Relaxed structures from a DFT study of interstitial H at the Si core of the basal 90° Shockley partial in SiC (P63mc)

They can include metastable forms and reference structures, such as a clean host or a free molecule. Learned potentials proposed many of the starting structures, and made any amorphous part.

The defect in the dipole's cell (C448HSi448, charge -3), relaxed in r2SCAN:
897
Lattice="19.5527 -20.1928 -1.5565 17.7566 20.1928 1.5522 0 0 12.3107" pbc="T T T"
C 8.89 -5.506 -0.064
C 17.585 -17.97 -0.018
Si 19.375 -17.346 -0.011
C 19.464 -15.451 -0.013
Si 15.949 -14.802 -0.014
Si 21.252 -14.828 -0.014
C 15.98 -12.908 -0.014
C 21.297 -12.922 -0.014
Si 14.215 -12.281 -0.014
Si 19.524 -12.293 -0.014
Si 24.863 -12.311 -0.021
C 14.21 -10.405 -0.014
C 19.526 -10.398 -0.013
C 24.87 -10.397 -0.016
Si 12.434 -9.794 -0.016
Si 17.748 -9.77 -0.012
Si 23.088 -9.757 -0.013
Si 28.433 -9.759 -0.018
C 12.413 -7.919 -0.02
C 17.721 -7.876 -0.011
C 23.076 -7.847 -0.01
C 28.441 -7.83 -0.012
Si 8.885 -7.356 -0.037
Si 14.173 -7.285 -0.013
Si 19.491 -7.244 -0.01
Si 24.858 -7.199 -0.008
Si 30.233 -7.203 -0.019
C 14.13 -5.408 -0.009
C 19.435 -5.354 -0.007
C 24.829 -5.291 -0.001
C 30.261 -5.29 -0.024
Si 10.645 -4.887 -0.02
Si 5.408 -4.813 -0.023
Si 15.876 -4.75 -0.006
Si 21.201 -4.709 -0.007
Si 32.08 -4.689 -0.015
Si 26.619 -4.616 0.029
C 10.653 -3.057 -0.01
C 5.49 -2.929 -0.021
C 15.774 -2.86 0.002
C 21.081 -2.817 -0.005
C 32.165 -2.787 -0.019
Si 13.989 -2.254 0.003
Si 3.788 -2.237 0.008
Si 19.263 -2.2 -0.002
Si 24.641 -2.115 0.014
Si 30.376 -2.102 -0.035
C 13.78 -0.367 0.028
C 19.039 -0.316 0.006
C 36.013 -0.31 -0.01
C 26.563 -2.691 0.089
C 4.052 -0.349 0.069
Si 5.929 0.247 0.122
Si 11.986 0.23 0.071
Si 27.173 0.531 0.369
Si 9.4 0.209 1.2
C 8.071 -3.029 1.361
Si 25.078 0.526 1.409
C 8.962 2.096 1.412
C 20.235 -17.984 1.529
C 22.127 -15.468 1.527
C 16.816 -15.435 1.524
Si 23.927 -14.852 1.52
Si 18.595 -14.816 1.524
C 13.334 -12.885 1.525
C 18.636 -12.915 1.525
C 23.966 -12.938 1.52
Si 16.868 -12.287 1.524
Si 22.19 -12.298 1.524
C 11.554 -10.413 1.524
C 16.865 -10.401 1.525
C 22.196 -10.395 1.526
C 27.543 -10.408 1.521
Si 9.777 -9.811 1.522
Si 15.09 -9.78 1.525
Si 20.414 -9.764 1.526
Si 25.763 -9.755 1.524
C 9.766 -7.946 1.51
C 15.064 -7.896 1.524
C 20.392 -7.864 1.529
C 25.762 -7.833 1.529
Si 11.531 -7.327 1.524
Si 16.826 -7.259 1.528
Si 22.168 -7.227 1.529
Si 27.549 -7.186 1.533
C 6.257 -5.46 1.514
C 11.509 -5.466 1.528
C 16.772 -5.374 1.532
C 22.118 -5.333 1.533
C 27.557 -5.27 1.544
Si 8.03 -4.877 1.456
Si 13.243 -4.788 1.529
Si 18.527 -4.729 1.533
Si 23.893 -4.675 1.535
Si 29.384 -4.655 1.53
C 2.888 -2.876 1.539
C 13.168 -2.898 1.541
C 18.411 -2.837 1.537
C 23.774 -2.784 1.54
C 29.456 -2.761 1.529
Si 6.371 -2.357 1.525
Si 11.397 -2.31 1.526
Si 16.61 -2.218 1.543
Si 21.938 -2.176 1.536
Si 33.118 -2.173 1.523
C 1.345 -0.322 1.547
C 21.683 -0.295 1.537
C 33.365 -0.285 1.494
Si 19.888 0.323 1.544
Si 35.163 0.334 1.519
Si 29.933 0.39 1.513
C 3.354 2.192 1.548
C 14.375 2.177 1.55
C 19.722 2.218 1.542
C 24.912 2.383 1.55
Si 5.179 2.797 1.539
Si 10.744 2.758 1.516
Si 16.148 2.819 1.546
Si 21.471 2.858 1.54
Si 31.865 2.887 1.538
C 5.254 4.698 1.534
C 10.689 4.662 1.529
C 16.067 4.711 1.542
C 21.398 4.745 1.544
C 31.929 4.777 1.539
Si 7.059 5.307 1.508
Si 12.468 5.316 1.537
Si 17.838 5.351 1.543
Si 23.152 5.394 1.548
Si 28.432 5.451 1.543
C 7.089 7.231 1.525
C 12.449 7.227 1.539
C 17.801 7.247 1.542
C 23.122 7.277 1.545
C 28.432 7.319 1.54
Si 10.659 7.855 1.536
Si 16.015 7.867 1.542
Si 21.345 7.881 1.543
Si 26.656 7.91 1.545
C 10.66 9.773 1.54
C 16.008 9.762 1.542
C 21.331 9.76 1.541
C 26.647 9.773 1.536
Si 14.229 10.401 1.542
Si 19.56 10.392 1.542
Si 24.871 10.378 1.538
C 24.868 12.247 1.533
C 14.252 12.306 1.544
C 19.573 12.282 1.542
Si 16.04 12.928 1.544
Si 21.348 12.896 1.54
C 16.096 14.819 1.546
C 21.39 14.776 1.541
Si 17.891 15.447 1.547
Si 16.256 17.993 1.549
Si 27.661 -2.091 1.602
C 11.151 -0.423 1.591
C 16.384 -0.333 1.562
Si 3.149 0.305 1.566
Si 14.564 0.284 1.585
C 30.089 2.286 1.552
Si 26.668 2.984 1.597
C 26.669 4.844 1.57
C 18.005 17.34 1.553
C 28.164 -0.241 1.733
C 6.742 -0.523 1.758
C 8.274 -0.527 2.471
Si 8.808 -2.355 2.904
Si 8.884 -7.343 3.044
C 8.879 -5.482 3.018
Si 10.619 -4.832 3.048
Si 24.68 -2.118 3.048
C 30.825 -0.251 3.009
C 24.399 -0.238 3.012
Si 32.568 0.358 3.046
Si 7.937 2.723 2.969
C 7.958 4.645 3.025
C 17.582 -17.969 3.061
Si 19.372 -17.345 3.064
C 19.462 -15.45 3.064
Si 15.961 -14.789 3.063
Si 21.25 -14.827 3.064
C 15.987 -12.9 3.065
C 21.296 -12.922 3.062
Si 14.218 -12.282 3.065
Si 19.524 -12.292 3.064
Si 24.864 -12.312 3.056
C 14.212 -10.406 3.064
C 19.526 -10.398 3.065
C 24.871 -10.398 3.063
Si 12.437 -9.799 3.062
Si 17.748 -9.77 3.065
Si 23.088 -9.757 3.065
Si 28.434 -9.759 3.063
C 12.419 -7.929 3.058
C 17.72 -7.877 3.067
C 23.076 -7.847 3.067
C 28.442 -7.831 3.072
Si 14.175 -7.286 3.062
Si 19.49 -7.244 3.068
Si 24.859 -7.199 3.068
Si 30.234 -7.204 3.073
C 14.133 -5.409 3.064
C 19.435 -5.355 3.071
C 24.832 -5.291 3.07
C 30.263 -5.29 3.082
Si 5.409 -4.82 3.063
Si 15.875 -4.748 3.07
Si 21.201 -4.709 3.072
Si 32.087 -4.697 3.072
Si 26.622 -4.619 3.072
C 5.495 -2.944 3.071
C 10.575 -2.938 3.055
C 15.77 -2.857 3.079
C 21.079 -2.818 3.074
C 32.185 -2.805 3.075
C 26.571 -2.691 3.074
Si 3.783 -2.248 3.078
Si 13.98 -2.248 3.085
Si 19.264 -2.201 3.077
Si 30.414 -2.11 3.066
C 3.971 -0.354 3.108
C 13.694 -0.367 3.14
C 19.04 -0.317 3.077
C 36.004 -0.307 3.07
Si 5.759 0.244 3.144
Si 0.505 0.322 3.09
Si 17.242 0.308 3.088
Si 22.552 0.353 3.056
C 6.066 2.132 3.066
C 11.655 2.119 3.085
C 17.065 2.203 3.082
C 22.354 2.243 3.083
C 32.718 2.252 3.071
C 27.532 2.375 3.142
Si 2.487 2.826 3.09
Si 13.445 2.781 3.089
Si 18.824 2.839 3.08
Si 24.075 2.921 3.102
Si 34.494 2.867 3.072
Si 29.283 2.992 3.087
C 13.376 4.681 3.079
C 18.742 4.728 3.081
C 24.034 4.796 3.099
C 29.307 4.849 3.078
Si 9.759 5.278 3.064
Si 15.156 5.333 3.081
Si 20.504 5.367 3.083
Si 25.788 5.439 3.103
Si 31.079 5.43 3.078
C 9.767 7.209 3.073
C 15.126 7.237 3.081
C 20.466 7.258 3.082
C 25.774 7.309 3.088
Si 7.985 7.864 3.067
Si 13.336 7.859 3.08
Si 18.686 7.874 3.081
Si 23.998 7.897 3.084
Si 29.318 7.913 3.079
C 13.333 9.766 3.081
C 18.674 9.761 3.081
C 23.986 9.765 3.078
Si 11.553 10.42 3.079
Si 16.899 10.396 3.081
Si 22.214 10.386 3.079
C 11.568 12.342 3.083
C 16.919 12.293 3.082
C 22.218 12.266 3.078
Si 18.7 12.915 3.082
Si 23.992 12.865 3.072
Si 13.365 12.951 3.082
C 13.412 14.848 3.082
C 18.754 14.802 3.084
Si 20.538 15.425 3.082
Si 15.221 15.465 3.085
C 15.33 17.36 3.086
Si 18.911 17.979 3.092
Si 11.816 0.22 3.186
Si 27.883 0.558 3.431
Si 8.332 0.217 4.295
C 8.057 -3.008 4.494
Si 29.976 0.537 4.471
C 8.791 2.083 4.501
C 20.233 -17.981 4.604
Si 22.041 -17.359 4.608
C 22.127 -15.464 4.601
C 16.815 -15.437 4.602
Si 23.924 -14.854 4.595
Si 18.596 -14.814 4.604
C 13.332 -12.89 4.604
C 18.636 -12.915 4.603
C 23.967 -12.939 4.595
Si 16.869 -12.286 4.604
Si 22.19 -12.298 4.601
C 11.555 -10.412 4.601
C 16.865 -10.4 4.604
C 22.196 -10.395 4.603
C 27.542 -10.408 4.598
Si 9.778 -9.812 4.597
Si 15.09 -9.778 4.603
Si 20.414 -9.764 4.604
Si 25.763 -9.752 4.601
C 9.767 -7.948 4.582
C 15.063 -7.893 4.603
C 20.393 -7.862 4.606
C 25.761 -7.83 4.607
Si 11.53 -7.325 4.588
Si 16.825 -7.259 4.605
Si 22.171 -7.224 4.607
Si 27.544 -7.176 4.611
C 6.258 -5.466 4.595
C 11.508 -5.46 4.581
C 16.772 -5.374 4.609
C 22.125 -5.327 4.609
C 27.536 -5.244 4.623
Si 8.021 -4.868 4.554
Si 13.249 -4.799 4.603
Si 18.527 -4.728 4.61
Si 23.905 -4.668 4.608
Si 29.34 -4.601 4.607
C 2.891 -2.87 4.619
C 13.182 -2.92 4.613
C 18.409 -2.837 4.614
C 23.809 -2.768 4.603
C 29.341 -2.631 4.602
Si 11.416 -2.363 4.625
Si 6.374 -2.297 4.606
Si 16.611 -2.218 4.617
Si 21.952 -2.172 4.607
Si 33.13 -2.175 4.605
C 1.359 -0.322 4.638
C 16.397 -0.333 4.623
C 21.692 -0.294 4.59
C 33.371 -0.287 4.599
Si 14.59 0.286 4.639
Si 19.891 0.323 4.607
Si 35.165 0.335 4.613
Si 25.114 0.378 4.62
C 3.368 2.187 4.632
C 14.39 2.18 4.622
C 19.718 2.217 4.619
C 24.962 2.281 4.632
C 30.151 2.389 4.614
Si 10.674 2.686 4.596
Si 5.198 2.782 4.629
Si 16.155 2.822 4.621
Si 21.466 2.857 4.622
Si 31.901 2.932 4.613
C 10.656 4.621 4.609
C 5.261 4.688 4.614
C 16.071 4.713 4.619
C 21.395 4.746 4.622
C 26.667 4.834 4.643
C 31.95 4.807 4.615
Si 7.066 5.295 4.585
Si 12.451 5.295 4.616
Si 17.841 5.353 4.619
Si 23.146 5.406 4.628
Si 28.433 5.443 4.628
C 7.091 7.224 4.603
C 12.442 7.215 4.617
C 17.802 7.249 4.62
C 23.118 7.285 4.623
C 28.432 7.314 4.62
Si 10.657 7.855 4.613
Si 16.016 7.868 4.619
Si 21.343 7.884 4.621
Si 26.657 7.909 4.624
C 10.66 9.773 4.617
C 16.009 9.763 4.619
C 21.329 9.762 4.619
C 26.647 9.772 4.614
Si 14.23 10.403 4.619
Si 19.559 10.392 4.62
Si 24.872 10.38 4.616
C 14.251 12.309 4.621
C 19.572 12.282 4.62
C 24.869 12.251 4.61
Si 16.04 12.929 4.621
Si 21.347 12.895 4.618
C 16.096 14.82 4.623
C 21.389 14.774 4.619
Si 17.891 15.449 4.624
C 18.005 17.344 4.63
Si 16.254 17.994 4.626
Si 27.379 -2.061 4.666
C 6.589 -0.404 4.686
Si 3.176 0.299 4.663
Si 26.676 2.969 4.671
C 11.022 -0.535 4.835
C 26.892 -0.237 4.765
C 9.479 -0.554 5.511
Si 8.973 -2.385 5.969
C 17.584 -17.969 6.138
Si 19.375 -17.346 6.145
C 19.464 -15.451 6.142
Si 15.952 -14.8 6.141
Si 21.252 -14.828 6.141
C 15.982 -12.906 6.141
C 21.297 -12.922 6.141
Si 14.218 -12.278 6.141
Si 19.524 -12.292 6.142
Si 24.863 -12.311 6.134
C 14.211 -10.402 6.14
C 19.526 -10.398 6.143
C 24.87 -10.397 6.14
Si 12.435 -9.794 6.14
Si 17.748 -9.769 6.143
Si 23.088 -9.756 6.142
Si 28.433 -9.758 6.138
C 12.413 -7.919 6.135
C 17.721 -7.876 6.144
C 23.076 -7.846 6.145
C 28.441 -7.83 6.145
Si 8.885 -7.356 6.119
Si 14.173 -7.285 6.142
Si 19.491 -7.244 6.146
Si 24.859 -7.197 6.145
Si 30.233 -7.203 6.137
C 8.89 -5.506 6.091
C 14.13 -5.408 6.146
C 19.435 -5.354 6.148
C 30.261 -5.29 6.132
Si 10.645 -4.887 6.135
Si 5.408 -4.813 6.132
Si 15.876 -4.75 6.149
Si 21.201 -4.708 6.147
Si 32.081 -4.689 6.141
C 10.652 -3.057 6.145
C 5.489 -2.929 6.135
C 21.082 -2.816 6.145
C 32.168 -2.787 6.136
Si 30.379 -2.102 6.125
C 24.244 -0.26 6.14
C 36.014 -0.309 6.146
C 30.67 -0.216 6.069
Si 22.501 0.342 6.146
Si 32.509 0.368 6.118
C 11.681 2.122 6.141
C 32.709 2.254 6.149
Si 7.944 2.721 6.091
C 7.96 4.646 6.124
Si 9.76 5.284 6.143
Si 7.985 7.864 6.145
C 24.83 -5.289 6.152
Si 26.619 -4.612 6.184
C 15.774 -2.86 6.157
C 26.564 -2.685 6.239
Si 13.989 -2.254 6.158
Si 3.788 -2.237 6.164
Si 19.265 -2.2 6.15
Si 24.64 -2.107 6.174
C 13.78 -0.367 6.182
C 4.051 -0.349 6.224
C 19.042 -0.316 6.151
Si 11.986 0.23 6.226
Si 0.498 0.323 6.164
Si 17.234 0.307 6.165
C 6.097 2.139 6.182
C 17.061 2.202 6.162
C 22.348 2.241 6.156
C 27.529 2.364 6.212
Si 13.458 2.794 6.152
Si 18.821 2.836 6.16
Si 24.078 2.915 6.163
Si 29.28 2.947 6.168
Si 34.489 2.862 6.153
C 13.382 4.688 6.155
C 18.74 4.726 6.159
C 24.033 4.794 6.159
C 29.304 4.824 6.164
Si 15.159 5.336 6.156
Si 20.503 5.366 6.161
Si 25.788 5.438 6.178
Si 31.074 5.421 6.156
C 9.767 7.212 6.15
C 15.127 7.238 6.157
C 20.466 7.257 6.16
C 25.773 7.308 6.163
Si 13.337 7.858 6.154
Si 18.686 7.873 6.159
Si 23.998 7.897 6.161
Si 29.319 7.915 6.157
C 13.335 9.764 6.157
C 18.674 9.761 6.159
C 23.986 9.766 6.156
Si 11.555 10.415 6.157
Si 16.899 10.396 6.159
Si 22.214 10.385 6.157
C 11.574 12.331 6.161
C 16.919 12.294 6.16
C 22.218 12.265 6.156
Si 13.368 12.948 6.162
Si 18.7 12.916 6.16
Si 23.992 12.863 6.151
C 13.418 14.844 6.165
C 18.754 14.804 6.162
Si 20.539 15.428 6.161
Si 15.224 15.464 6.163
C 15.337 17.359 6.166
Si 18.912 17.979 6.172
Si 5.928 0.247 6.277
Si 27.188 0.533 6.478
Si 9.4 0.209 7.356
C 8.071 -3.029 7.517
Si 8.03 -4.877 7.611
C 8.962 2.096 7.567
C 20.235 -17.984 7.685
C 22.127 -15.468 7.682
C 16.816 -15.435 7.679
Si 23.927 -14.852 7.675
Si 18.594 -14.816 7.68
C 13.338 -12.879 7.681
C 18.636 -12.915 7.68
C 23.966 -12.938 7.675
Si 16.869 -12.287 7.68
Si 22.19 -12.298 7.679
C 11.554 -10.412 7.68
C 16.865 -10.401 7.681
C 22.196 -10.394 7.681
C 27.543 -10.407 7.676
Si 9.777 -9.812 7.677
Si 15.09 -9.78 7.681
Si 20.413 -9.765 7.682
Si 25.763 -9.753 7.679
C 9.766 -7.946 7.665
C 15.064 -7.896 7.68
C 20.391 -7.865 7.684
C 25.762 -7.831 7.684
Si 11.531 -7.327 7.679
Si 16.826 -7.259 7.683
Si 22.167 -7.228 7.684
Si 27.548 -7.182 7.689
C 6.257 -5.46 7.669
C 11.51 -5.466 7.683
C 16.772 -5.374 7.687
C 22.116 -5.335 7.687
C 27.556 -5.264 7.7
Si 13.243 -4.788 7.684
Si 18.528 -4.728 7.687
Si 23.891 -4.678 7.687
Si 29.384 -4.653 7.686
C 2.888 -2.876 7.695
C 13.169 -2.898 7.697
C 18.412 -2.836 7.691
C 23.766 -2.794 7.687
C 29.459 -2.762 7.686
Si 6.37 -2.357 7.68
Si 11.397 -2.31 7.681
Si 16.611 -2.218 7.697
Si 21.935 -2.175 7.688
Si 33.118 -2.173 7.68
Si 27.667 -2.072 7.744
C 11.152 -0.423 7.746
C 1.344 -0.322 7.703
C 16.385 -0.333 7.714
C 21.662 -0.298 7.682
C 33.366 -0.284 7.654
Si 3.149 0.305 7.722
Si 14.565 0.284 7.738
Si 19.88 0.323 7.692
Si 35.163 0.334 7.676
Si 29.936 0.395 7.664
Si 25.145 0.507 7.653
C 3.354 2.192 7.704
C 14.375 2.177 7.705
C 19.718 2.218 7.697
C 30.097 2.292 7.704
C 24.929 2.374 7.709
Si 5.179 2.797 7.695
Si 10.744 2.758 7.671
Si 16.147 2.819 7.7
Si 21.47 2.855 7.698
Si 31.868 2.89 7.692
C 5.254 4.698 7.69
C 10.689 4.662 7.684
C 16.067 4.711 7.697
C 21.397 4.744 7.7
C 31.934 4.78 7.694
C 26.672 4.852 7.721
Si 7.059 5.307 7.664
Si 12.468 5.316 7.693
Si 17.838 5.351 7.698
Si 23.152 5.393 7.705
Si 28.436 5.455 7.701
C 7.089 7.231 7.68
C 12.449 7.227 7.695
C 17.801 7.247 7.697
C 23.122 7.277 7.701
C 28.433 7.323 7.695
Si 10.659 7.855 7.691
Si 16.015 7.867 7.697
Si 21.346 7.881 7.698
Si 26.657 7.909 7.701
C 10.66 9.773 7.695
C 16.008 9.762 7.698
C 21.331 9.76 7.696
C 26.647 9.773 7.692
Si 14.229 10.401 7.697
Si 19.56 10.392 7.697
Si 24.871 10.378 7.694
C 24.868 12.247 7.689
C 14.252 12.306 7.7
C 19.573 12.282 7.698
Si 16.04 12.928 7.7
Si 21.348 12.896 7.696
C 16.097 14.819 7.702
C 21.39 14.776 7.696
Si 17.891 15.447 7.702
C 18.005 17.34 7.708
Si 16.257 17.993 7.705
C 28.199 -0.239 7.82
Si 26.68 2.991 7.754
C 6.742 -0.523 7.914
C 8.274 -0.527 8.626
H 26.26 0.596 8.869
Si 8.808 -2.355 9.059
Si 7.937 2.723 9.124
C 17.579 -17.969 9.218
Si 19.37 -17.346 9.22
C 19.461 -15.451 9.22
Si 15.96 -14.79 9.22
Si 21.25 -14.827 9.22
C 15.988 -12.9 9.221
C 21.296 -12.922 9.218
Si 14.219 -12.281 9.222
Si 19.523 -12.293 9.22
Si 24.864 -12.312 9.212
C 14.212 -10.406 9.221
C 19.525 -10.398 9.221
C 24.871 -10.398 9.218
Si 12.437 -9.798 9.218
Si 17.747 -9.771 9.221
Si 23.088 -9.757 9.22
Si 28.433 -9.758 9.218
C 12.419 -7.929 9.213
C 17.72 -7.877 9.222
C 23.076 -7.846 9.223
C 28.441 -7.83 9.227
Si 8.884 -7.343 9.199
Si 14.175 -7.286 9.218
Si 19.49 -7.244 9.223
Si 24.859 -7.196 9.223
Si 30.233 -7.203 9.228
C 8.879 -5.482 9.174
C 14.133 -5.409 9.219
C 19.434 -5.355 9.226
C 24.831 -5.288 9.225
C 30.263 -5.291 9.237
Si 5.409 -4.82 9.218
Si 10.619 -4.832 9.204
Si 15.875 -4.748 9.226
Si 21.2 -4.71 9.227
Si 32.086 -4.696 9.227
Si 26.62 -4.605 9.227
C 5.495 -2.944 9.226
C 10.575 -2.938 9.21
C 15.771 -2.856 9.234
C 21.078 -2.819 9.229
C 32.183 -2.804 9.231
C 26.564 -2.668 9.226
Si 3.783 -2.248 9.234
Si 13.981 -2.248 9.24
Si 19.263 -2.2 9.231
Si 24.645 -2.122 9.206
Si 30.411 -2.105 9.221
C 19.034 -0.317 9.23
C 24.274 -0.286 9.182
C 36.003 -0.307 9.228
C 30.816 -0.248 9.163
Si 0.504 0.322 9.246
Si 17.239 0.308 9.242
Si 22.508 0.334 9.216
Si 32.556 0.358 9.205
C 6.066 2.132 9.221
C 11.655 2.119 9.24
C 17.063 2.203 9.238
C 22.349 2.235 9.238
C 32.716 2.252 9.227
Si 2.486 2.826 9.246
Si 13.445 2.781 9.245
Si 18.821 2.838 9.235
Si 34.492 2.866 9.229
Si 29.301 3.006 9.247
C 7.958 4.645 9.181
C 13.376 4.681 9.235
C 18.741 4.728 9.236
C 29.32 4.863 9.233
Si 9.759 5.278 9.219
Si 15.156 5.333 9.237
Si 20.503 5.367 9.237
Si 31.085 5.437 9.234
C 9.767 7.209 9.229
C 15.126 7.237 9.236
C 20.465 7.258 9.237
C 25.773 7.307 9.244
Si 7.985 7.864 9.223
Si 13.336 7.859 9.236
Si 18.686 7.874 9.236
Si 23.998 7.896 9.239
Si 29.32 7.914 9.235
C 13.333 9.766 9.237
C 18.674 9.761 9.236
C 23.986 9.765 9.233
Si 11.553 10.42 9.235
Si 16.899 10.396 9.236
Si 22.214 10.386 9.235
C 11.569 12.342 9.238
C 16.919 12.293 9.238
C 22.218 12.266 9.234
Si 18.7 12.915 9.237
Si 23.992 12.865 9.227
Si 13.365 12.951 9.237
C 13.412 14.848 9.238
C 18.754 14.802 9.24
Si 20.538 15.425 9.238
Si 15.221 15.465 9.24
C 15.33 17.361 9.241
Si 18.91 17.979 9.247
C 3.971 -0.354 9.263
C 13.696 -0.367 9.295
Si 5.759 0.244 9.299
Si 11.817 0.22 9.341
C 27.571 2.435 9.299
Si 24.078 2.909 9.25
C 24.033 4.791 9.254
Si 25.788 5.435 9.258
Si 27.736 0.574 9.518
Si 8.332 0.217 10.45
C 8.057 -3.008 10.649
Si 29.905 0.526 10.606
C 9.767 -7.948 10.738
Si 11.53 -7.325 10.743
C 11.508 -5.46 10.737
Si 8.021 -4.868 10.71
Si 25.107 0.36 10.73
C 8.791 2.083 10.657
Si 7.066 5.295 10.74
C 20.233 -17.981 10.759
Si 22.04 -17.359 10.763
C 22.127 -15.464 10.757
C 16.814 -15.439 10.759
Si 23.924 -14.854 10.75
Si 18.595 -14.815 10.76
C 13.331 -12.893 10.759
C 18.635 -12.915 10.759
C 23.967 -12.939 10.751
Si 16.868 -12.287 10.76
Si 22.19 -12.298 10.756
C 11.554 -10.413 10.757
C 16.865 -10.4 10.76
C 22.196 -10.395 10.758
C 27.542 -10.408 10.753
Si 9.778 -9.813 10.752
Si 15.09 -9.778 10.759
Si 20.414 -9.765 10.759
Si 25.763 -9.752 10.757
C 15.063 -7.893 10.758
C 20.392 -7.863 10.762
C 25.761 -7.829 10.762
Si 16.825 -7.259 10.761
Si 22.17 -7.225 10.762
Si 27.543 -7.173 10.765
C 6.258 -5.466 10.751
C 16.772 -5.374 10.764
C 22.122 -5.331 10.765
C 27.533 -5.24 10.777
Si 13.249 -4.799 10.758
Si 18.527 -4.728 10.766
Si 23.901 -4.674 10.767
Si 29.339 -4.598 10.762
C 2.891 -2.87 10.774
C 13.183 -2.92 10.768
C 18.411 -2.836 10.77
C 23.799 -2.782 10.768
C 29.339 -2.633 10.757
Si 11.416 -2.363 10.78
Si 6.374 -2.297 10.762
Si 16.612 -2.218 10.773
Si 21.944 -2.175 10.765
Si 33.127 -2.174 10.76
Si 27.376 -2.049 10.828
C 6.589 -0.404 10.841
C 1.359 -0.322 10.794
C 16.398 -0.333 10.781
C 21.655 -0.299 10.755
C 33.363 -0.287 10.757
Si 3.176 0.299 10.818
Si 14.59 0.286 10.795
Si 19.874 0.322 10.767
Si 35.159 0.335 10.769
C 3.368 2.187 10.787
C 14.39 2.18 10.778
C 19.713 2.217 10.774
C 24.968 2.27 10.777
C 30.148 2.383 10.773
Si 10.674 2.686 10.751
Si 5.198 2.782 10.784
Si 16.155 2.822 10.777
Si 21.462 2.856 10.771
Si 31.895 2.926 10.771
Si 26.684 2.966 10.819
C 10.656 4.621 10.764
C 5.261 4.688 10.769
C 16.071 4.713 10.774
C 21.394 4.746 10.776
C 26.667 4.834 10.803
C 31.95 4.805 10.771
Si 12.451 5.295 10.771
Si 17.84 5.352 10.775
Si 23.145 5.406 10.779
Si 28.435 5.442 10.781
C 7.091 7.224 10.758
C 12.441 7.215 10.772
C 17.802 7.249 10.775
C 23.118 7.284 10.778
C 28.432 7.315 10.776
Si 10.657 7.855 10.768
Si 16.016 7.868 10.774
Si 21.343 7.884 10.776
Si 26.657 7.908 10.779
C 10.66 9.773 10.772
C 16.008 9.763 10.775
C 21.329 9.762 10.774
C 26.647 9.771 10.769
Si 14.23 10.403 10.774
Si 19.559 10.392 10.775
Si 24.872 10.38 10.771
C 14.251 12.309 10.776
C 19.572 12.282 10.776
C 24.869 12.251 10.765
Si 16.04 12.929 10.777
Si 21.347 12.895 10.773
C 16.096 14.82 10.778
C 21.389 14.774 10.775
Si 17.891 15.449 10.779
C 18.004 17.344 10.785
Si 16.253 17.994 10.782
C 11.022 -0.535 10.99
C 26.893 -0.238 10.986
C 9.48 -0.554 11.666
Si 8.973 -2.385 12.124
C 30.646 -0.217 12.224
Si 7.944 2.721 12.246
C 24.226 -0.262 12.265
Si 0.498 0.323 12.319
Si 17.232 0.307 12.325
Si 22.483 0.344 12.288
Si 32.491 0.367 12.272
C 6.098 2.139 12.337
C 11.681 2.122 12.296
C 17.061 2.202 12.319
C 22.346 2.242 12.306
C 32.705 2.251 12.307
Si 13.458 2.794 12.308
Si 18.821 2.836 12.315
Si 24.074 2.919 12.301
Si 29.275 2.938 12.322
Si 34.486 2.86 12.31
C 7.96 4.646 12.279
C 13.382 4.688 12.31
C 18.74 4.726 12.315
C 24.032 4.795 12.311
C 29.3 4.817 12.32
Si 9.76 5.284 12.298
Si 15.159 5.336 12.312
Si 20.503 5.366 12.315
Si 25.788 5.436 12.332
Si 31.072 5.417 12.31
C 9.767 7.212 12.306
C 15.127 7.238 12.312
C 20.466 7.257 12.315
C 25.773 7.307 12.321
Si 7.985 7.864 12.3
Si 13.337 7.858 12.31
Si 18.686 7.873 12.314
Si 23.998 7.896 12.316
Si 29.318 7.914 12.312
C 13.335 9.764 12.312
C 18.674 9.761 12.314
C 23.986 9.765 12.311
Si 11.555 10.415 12.312
Si 16.899 10.396 12.314
Si 22.214 10.385 12.312
C 11.574 12.331 12.316
C 16.919 12.294 12.315
C 22.218 12.265 12.311
Si 13.368 12.949 12.317
Si 18.7 12.916 12.315
Si 23.992 12.862 12.306
C 13.418 14.845 12.32
C 18.754 14.804 12.317
Si 20.539 15.428 12.316
Si 15.224 15.464 12.319
C 15.336 17.359 12.321
Si 18.912 17.979 12.328
C 27.518 2.352 12.38
